Relaxed point defects in BaAu4In4 (P42/nmc)

Each is one defect in a periodic cell, named by the atoms that it adds and removes. Nearby atoms may have rearranged, and its site needn't be the most stable one. Unless it was free, the lattice is the bulk crystal's, which may come from another functional.

One Ba vacancy (Au24Ba5In24), relaxed in r2SCAN:
53
Lattice="6.9054 6.9054 0 -13.8108 -6.9054 -9.2942 20.7162 20.7162 27.8826" pbc="T T T"
In -3.54 1.679 -5.678
Au -8.724 -3.098 -5.417
Au -5.349 0.278 -3.936
In -7.04 -1.885 -3.488
In -5.045 0.111 -1.178
In 1.568 3.318 -1.159
Au 3.731 5.009 -0.711
Au -0.307 5.328 -0.735
Au 0.355 1.634 0.769
Au -3.8 1.763 0.777
In -1.677 3.494 0.979
In 5.132 6.818 1.031
Ba 1.737 5.163 2.332
In 6.921 8.624 3.481
In 3.405 8.671 3.516
Au -1.704 3.845 3.8
Au 5.14 6.558 3.882
Au 1.771 7.231 5.364
Au 8.525 9.993 5.38
In 3.503 5.085 5.82
In -0.088 5.215 5.793
Ba 5.228 8.573 6.962
In 1.683 7.031 8.136
In 8.695 10.303 8.14
Au 6.577 12.083 8.557
Au 10.69 12.193 8.572
Au 3.156 8.633 10.006
Au 7.256 8.634 10.013
In 5.206 10.45 10.435
In 12.114 13.747 10.479
Ba 8.664 12.117 11.618
In 10.294 15.566 12.756
In 13.902 15.564 12.801
Au 5.181 10.709 13.223
Au 12.086 13.514 13.229
Au 8.741 14.142 14.663
Au 15.536 16.936 14.679
In 10.484 12.041 15.099
In 6.85 12.148 15.096
Ba 12.025 15.586 16.273
In 8.538 13.861 17.416
In 15.573 17.175 17.443
Au 13.446 18.883 17.855
Au 17.589 19.035 17.871
Au 10.011 15.499 19.353
Au 14.203 15.559 19.435
In 19.03 20.668 19.72
In 12.077 17.279 19.754
Ba 15.521 19.001 20.903
In 20.758 22.492 22.256
Au 19.027 20.369 22.459
Au 22.592 23.862 23.97
In 17.375 19.124 24.413

One Au vacancy (Au23Ba6In24), relaxed in r2SCAN:
53
Lattice="6.9054 6.9054 0 -13.8108 -6.9054 -9.2942 20.7162 20.7162 27.8826" pbc="T T T"
In -3.586 1.703 -5.689
Au -8.693 -3.089 -5.406
In -6.865 -1.623 -3.559
Ba -1.616 1.763 -2.311
In -5.261 0.33 -1.623
In 1.83 3.466 -1.114
Au -0.282 5.312 -0.806
Au 3.714 5.533 -0.775
Au -3.757 1.427 0.677
Au 0.355 1.9 0.778
In -1.834 3.524 1.088
In 5.379 6.808 1.185
Ba 1.689 5.244 2.25
In 3.37 8.521 3.453
In 7.016 8.72 3.587
Au -1.869 3.795 3.856
Au 5.316 6.594 3.958
Au 1.658 7.102 5.323
In 3.431 5.007 5.749
Au 8.638 9.516 5.73
In -0.016 4.91 5.77
Ba 5.04 8.572 6.976
In 1.675 7 8.128
In 8.669 10.315 8.371
Au 6.551 12.077 8.537
Au 10.719 12.143 8.502
Au 7.268 8.51 10.027
Au 3.083 8.576 10.082
In 5.198 10.372 10.41
In 12.068 13.692 10.49
Ba 8.611 12.156 11.654
In 13.897 15.617 12.801
In 10.311 15.458 12.855
Au 5.102 10.719 13.192
Au 12.227 13.471 13.283
Au 8.531 14.223 14.747
Au 15.644 16.845 14.674
In 6.858 12.003 15.052
In 10.398 12.154 15.082
Ba 12.084 15.502 16.274
In 15.572 17.183 17.425
In 8.559 13.881 17.502
Au 13.419 18.898 17.805
Au 17.591 19.028 17.857
Au 14.106 15.664 19.315
Au 10.014 15.457 19.388
In 11.944 17.397 19.695
In 19.051 20.643 19.754
Ba 15.588 18.893 20.864
In 20.802 22.522 22.097
Au 19.023 20.425 22.52
Au 22.552 23.929 23.974
In 17.297 19.212 24.339

One In vacancy (Au24Ba6In23), relaxed in r2SCAN:
53
Lattice="6.9054 6.9054 0 -13.8108 -6.9054 -9.2942 20.7162 20.7162 27.8826" pbc="T T T"
In -3.441 2.075 -5.858
Au -8.182 -3.13 -5.259
Au -4.853 0.269 -4.17
In -6.884 -1.418 -3.379
Ba -1.891 1.662 -2.284
In 1.45 3.469 -1.143
Au 3.846 4.807 -0.728
Au -0.285 5.607 -0.661
Au 0.308 1.491 0.663
Au -3.867 2.074 0.818
In -1.507 3.573 1.147
In 4.889 6.874 1.123
Ba 1.722 5.259 2.251
In 6.944 8.486 3.435
In 3.392 8.787 3.556
Au -1.541 3.81 3.928
Au 4.988 6.518 3.906
Au 8.453 9.958 5.319
Au 1.915 7.242 5.396
In 3.533 4.984 5.781
In -0.051 5.306 5.807
Ba 5.153 8.597 6.973
In 8.412 10.107 8.1
In 1.912 6.938 8.165
Au 10.661 11.769 8.56
Au 6.592 12.221 8.589
Au 7.271 8.167 9.901
Au 3.128 8.936 10.002
In 5.48 10.363 10.438
In 11.793 13.713 10.468
Ba 8.662 12.055 11.637
In 13.908 15.374 12.728
In 10.266 15.762 12.794
Au 5.412 10.717 13.205
Au 11.869 13.514 13.25
Au 8.927 14.127 14.674
Au 15.279 16.939 14.687
In 10.463 11.868 15.145
In 6.813 12.312 15.083
Ba 12.124 15.525 16.248
In 8.908 13.933 17.446
In 15.256 17.233 17.463
Au 17.586 18.691 17.929
Au 13.465 19.386 17.86
Au 14.16 15.288 19.312
Au 10.042 15.871 19.27
In 18.778 20.659 19.708
In 12.361 17.388 19.815
Ba 15.564 19.016 20.925
In 20.814 22.135 22.089
Au 18.652 20.406 22.505
Au 22.106 23.803 23.984
In 17.317 18.741 24.429
